Relaxed crystal structures

Ti3CTe (P4/nmm), relaxed in r2SCAN+rVV10:
{"group": "P4/nmm", "origin": 2, "cell": {"a": 3.347, "c": 13.645}, "sites": [["Ti", "2c", 0.25, 0.25, 0.0508], ["Ti", "2c", 0.25, 0.25, 0.2788], ["Ti", "2c", 0.25, 0.25, 0.5726], ["C", "2c", 0.25, 0.25, 0.4253], ["Te", "2c", 0.25, 0.25, 0.828]]}

Ti3CTe (Cmcm), relaxed in r2SCAN+rVV10:
{"group": "Cmcm", "cell": {"a": 3.347, "b": 11.025, "c": 8.24}, "sites": [["C", "4a", 0, 0, 0], ["Te", "4c", 0, 0.2557, 0.25], ["Ti", "4c", 0, 0.9581, 0.25], ["Ti", "8f", 0, 0.6188, 0.0471]]}

Ti3CTe (Imma), relaxed in r2SCAN+rVV10:
{"group": "Imma", "cell": {"a": 5.623, "b": 8.172, "c": 6.549}, "sites": [["Ti", "4e", 0, 0.25, 0.0749], ["Ti", "8g", 0.25, 0.5504, 0.25], ["C", "4a", 0, 0, 0], ["Te", "4e", 0, 0.25, 0.4847]]}

Ti3CTe (Pnma), relaxed in r2SCAN+rVV10:
{"group": "Pnma", "cell": {"a": 7.568, "b": 3.325, "c": 11.993}, "sites": [["C", "4c", 0.1541, 0.25, 0.0543], ["Te", "4c", 0.4288, 0.25, 0.8299], ["Ti", "4c", 0.2822, 0.25, 0.2091], ["Ti", "4c", 0.18, 0.25, 0.504], ["Ti", "4c", 0.0199, 0.25, 0.902]]}

Ti3CTe (C2/m), relaxed in r2SCAN+rVV10:
{"group": "C2/m", "cell": {"a": 10.745, "b": 3.437, "c": 9.727, "beta": 121.93}, "sites": [["Ti", "2a", 0, 0, 0], ["Ti", "2d", 0, 0.5, 0.5], ["Ti", "4i", 0.7469, 0, 0.3292], ["Ti", "4i", 0.3146, 0, 0.1312], ["C", "4i", 0.6741, 0, 0.0825], ["Te", "4i", 0.0478, 0, 0.3208]]}

Ti3CTe (I4/mcm), relaxed in r2SCAN+rVV10:
{"group": "I4/mcm", "cell": {"a": 5.791, "c": 9.109}, "sites": [["C", "4c", 0, 0, 0], ["Te", "4b", 0, 0.5, 0.25], ["Ti", "4a", 0, 0, 0.25], ["Ti", "8h", 0.1903, 0.6903, 0]]}

Ti3CSb (Cmcm), relaxed in r2SCAN+rVV10:
{"group": "Cmcm", "cell": {"a": 3.292, "b": 11.023, "c": 8.346}, "sites": [["C", "4a", 0, 0, 0], ["Sb", "4c", 0, 0.2536, 0.25], ["Ti", "4c", 0, 0.9605, 0.25], ["Ti", "8f", 0, 0.6198, 0.0439]]}

Ti3CSb (Pnma), relaxed in r2SCAN+rVV10:
{"group": "Pnma", "cell": {"a": 7.443, "b": 3.307, "c": 12.212}, "sites": [["C", "4c", 0.1533, 0.25, 0.0535], ["Sb", "4c", 0.4124, 0.25, 0.828], ["Ti", "4c", 0.2926, 0.25, 0.2006], ["Ti", "4c", 0.1747, 0.25, 0.5044], ["Ti", "4c", 0.0225, 0.25, 0.9022]]}
